Relaxed surfaces of BaS2As6La7 (Pmmm)

Miller indices refer to the conventional cell with roughly a = 8.7 Å, b = 4.4 Å, c = 24.7 Å. A slab's termination, or an adsorbate's site, needn't be the most stable one. Unless it was free, the lattice is the bulk crystal's, which may come from another functional.

A (001) slab with As2Ba4La4S8 beyond the crystal's formula (As26Ba8La32S16), relaxed in r2SCAN+rVV10:
82
Lattice="4.3563 0 0 0 17.4038 0 0 0 46.8127" pbc="T T F"
As 0 13.053 7.785
La 2.178 10.894 7.923
La 2.178 15.212 7.923
S 0 9.167 7.955
S 0 16.939 7.955
Ba 0 0.113 10.863
Ba 0 4.351 10.908
Ba 0 8.589 10.863
Ba 0 13.053 10.956
S 2.178 10.813 11.129
S 2.178 15.293 11.129
S 2.178 2.245 11.368
S 2.178 6.457 11.368
La 2.178 10.879 14.123
La 2.178 15.227 14.123
La 2.178 2.201 14.194
As 0 4.351 14.21
La 2.178 6.5 14.194
S 0 8.716 14.209
As 0 13.053 14.187
S 0 17.389 14.209
As 2.178 2.158 17.232
As 2.178 6.544 17.232
As 2.178 10.863 17.164
La 0 13.053 17.246
As 2.178 15.243 17.164
La 0 4.351 17.283
La 0 8.704 17.258
La 0 17.401 17.258
As 0 4.351 20.332
As 0 8.705 20.304
La 2.178 10.876 20.319
As 0 13.053 20.294
La 2.178 15.23 20.319
As 0 17.401 20.304
La 2.178 2.174 20.35
La 2.178 6.528 20.35
La 0 0 23.406
As 2.178 2.174 23.422
La 0 4.351 23.423
As 2.178 6.528 23.422
La 0 8.702 23.406
As 2.178 10.876 23.391
La 0 13.053 23.39
As 2.178 15.23 23.391
As 0 0.003 26.509
La 2.178 2.174 26.494
As 0 4.351 26.518
La 2.178 6.528 26.494
As 0 8.699 26.509
La 2.178 10.876 26.463
As 0 13.053 26.481
La 2.178 15.23 26.463
La 0 13.053 29.53
La 0 0.002 29.554
As 2.178 2.161 29.648
La 0 4.351 29.566
As 2.178 6.541 29.648
La 0 8.7 29.554
As 2.178 10.86 29.581
As 2.178 15.245 29.581
S 0 0.014 32.603
As 0 4.351 32.625
S 0 8.688 32.603
La 2.178 10.903 32.619
As 0 13.053 32.603
La 2.178 15.202 32.619
La 2.178 2.177 32.69
La 2.178 6.525 32.69
S 2.178 10.947 35.445
S 2.178 15.159 35.445
S 2.178 2.111 35.683
S 2.178 6.591 35.683
Ba 0 4.351 35.857
Ba 0 8.815 35.95
Ba 0 13.053 35.905
Ba 0 17.291 35.95
S 0 0.465 38.858
La 2.178 2.192 38.89
La 2.178 6.51 38.89
S 0 8.237 38.858
As 0 4.351 39.028

A (001) slab with Ba2S2 beyond the crystal's formula (As12Ba4La14S6), relaxed in r2SCAN+rVV10:
36
Lattice="4.3563 0 0 0 8.7019 0 0 0 40.4792" pbc="T T F"
Ba 0 0 7.936
Ba 0 4.351 7.861
S 2.178 2.158 8.037
S 2.178 6.544 8.037
S 0 0 11.023
La 2.178 2.195 11.041
As 0 4.351 11.01
La 2.178 6.507 11.041
As 2.178 2.162 14.031
As 2.178 6.54 14.031
La 0 0 14.112
La 0 4.351 14.114
As 0 0 17.136
As 0 4.351 17.145
La 2.178 2.175 17.176
La 2.178 6.527 17.176
La 0 0 20.24
As 2.178 2.174 20.24
La 0 4.351 20.24
As 2.178 6.528 20.24
As 0 0 23.343
La 2.178 2.175 23.304
As 0 4.351 23.334
La 2.178 6.527 23.304
La 0 0 26.368
As 2.178 2.162 26.448
La 0 4.351 26.365
As 2.178 6.54 26.448
La 2.178 2.195 29.438
La 2.178 6.507 29.438
S 0 0 29.456
As 0 4.351 29.469
S 2.178 2.158 32.442
S 2.178 6.544 32.442
Ba 0 0 32.543
Ba 0 4.351 32.618

A (001) slab with Ba4La2S6 beyond the crystal's formula (As24Ba8La30S14), relaxed in r2SCAN+rVV10:
76
Lattice="4.3563 0 0 0 17.4038 0 0 0 46.784" pbc="T T F"
S 0 16.903 7.896
La 2.178 15.347 8.127
S 2.178 15.212 10.915
Ba 0 0.094 11.022
Ba 0 4.341 10.989
Ba 0 8.655 11.05
Ba 0 12.904 10.957
S 2.178 6.518 11.234
S 2.178 2.199 11.295
S 2.178 10.776 11.275
As 0 13.075 14.135
La 2.178 2.189 14.211
As 0 4.349 14.179
La 2.178 6.497 14.201
S 0 8.691 14.181
La 2.178 10.894 14.198
La 2.178 15.215 14.189
S 0 17.379 14.18
As 2.178 2.161 17.21
As 2.178 6.539 17.198
As 2.178 10.862 17.192
La 0 13.053 17.247
As 2.178 15.24 17.162
La 0 -0.002 17.255
La 0 4.347 17.277
La 0 8.7 17.266
La 2.178 2.171 20.338
As 0 4.35 20.31
La 2.178 6.526 20.336
As 0 8.701 20.291
La 2.178 10.878 20.323
As 0 13.053 20.286
La 2.178 15.228 20.31
As 0 17.401 20.289
La 0 0 23.392
As 2.178 2.174 23.404
La 0 4.349 23.405
As 2.178 6.527 23.397
La 0 8.702 23.392
As 2.178 10.877 23.387
La 0 13.055 23.379
As 2.178 15.23 23.38
La 2.178 10.878 26.448
La 2.178 15.233 26.446
As 0 0.002 26.495
La 2.178 2.175 26.474
As 0 4.35 26.498
La 2.178 6.526 26.46
As 0 8.703 26.493
As 0 13.054 26.474
La 0 0.002 29.529
La 0 4.351 29.537
La 0 8.704 29.518
La 0 13.057 29.507
As 2.178 2.164 29.622
As 2.178 6.541 29.592
As 2.178 10.865 29.586
As 2.178 15.243 29.574
S 0 0.024 32.604
La 2.178 2.189 32.595
As 0 4.329 32.649
La 2.178 6.51 32.586
S 0 8.713 32.603
La 2.178 10.907 32.583
As 0 13.054 32.605
La 2.178 15.214 32.573
S 2.178 6.628 35.509
S 2.178 15.204 35.489
S 2.178 10.886 35.55
Ba 0 8.749 35.734
Ba 0 4.5 35.827
Ba 0 13.063 35.795
Ba 0 17.31 35.762
S 2.178 2.191 35.869
La 2.178 2.057 38.657
S 0 0.501 38.888

A (001) slab with Ba2S4 beyond the crystal's formula (As24Ba6La28S12), relaxed in r2SCAN+rVV10:
70
Lattice="8.7019 0 0 0 8.7125 0 0 0 40.4792" pbc="T T F"
Ba 4.351 4.356 7.743
Ba 0 0 7.771
Ba 4.351 0 7.77
S 2.208 2.126 8.139
S 6.494 2.126 8.139
S 2.208 6.586 8.139
S 6.494 6.586 8.139
La 2.169 2.205 10.892
La 6.533 2.205 10.892
La 2.169 6.507 10.892
La 6.533 6.507 10.892
S 0 0 11.024
As 4.351 0 11.037
As 4.351 4.356 11.014
S 0 4.356 11.169
La 4.351 0 14.045
As 2.161 2.175 14.047
As 6.541 2.175 14.047
As 2.161 6.538 14.047
As 6.541 6.538 14.047
La 0 0 14.061
La 0 4.356 14.078
La 4.351 4.356 14.061
As 0 0 17.135
La 2.176 2.177 17.147
La 6.526 2.177 17.147
As 4.351 4.356 17.146
La 2.176 6.535 17.147
La 6.526 6.535 17.147
As 4.351 0 17.158
As 0 4.356 17.169
La 0 0 20.235
La 4.351 0 20.238
As 2.175 2.178 20.24
As 6.527 2.178 20.24
La 0 4.356 20.244
La 4.351 4.356 20.241
As 2.175 6.534 20.24
As 6.527 6.534 20.24
As 0 0 23.31
As 4.351 0 23.334
La 2.176 2.179 23.332
La 6.526 2.179 23.332
As 0 4.356 23.344
As 4.351 4.356 23.322
La 2.176 6.533 23.332
La 6.526 6.533 23.332
La 0 0 26.401
La 4.351 0 26.418
As 2.161 2.182 26.432
As 6.541 2.182 26.432
La 0 4.356 26.419
La 4.351 4.356 26.434
As 2.161 6.531 26.432
As 6.541 6.531 26.432
S 0 0 29.311
As 4.351 4.356 29.442
As 4.351 0 29.465
S 0 4.356 29.456
La 2.169 2.151 29.588
La 6.533 2.151 29.588
La 2.169 6.562 29.588
La 6.533 6.562 29.588
S 2.208 2.23 32.341
S 6.494 2.23 32.341
S 2.208 6.482 32.341
S 6.494 6.482 32.341
Ba 4.351 0 32.736
Ba 0 4.356 32.708
Ba 4.351 4.356 32.709
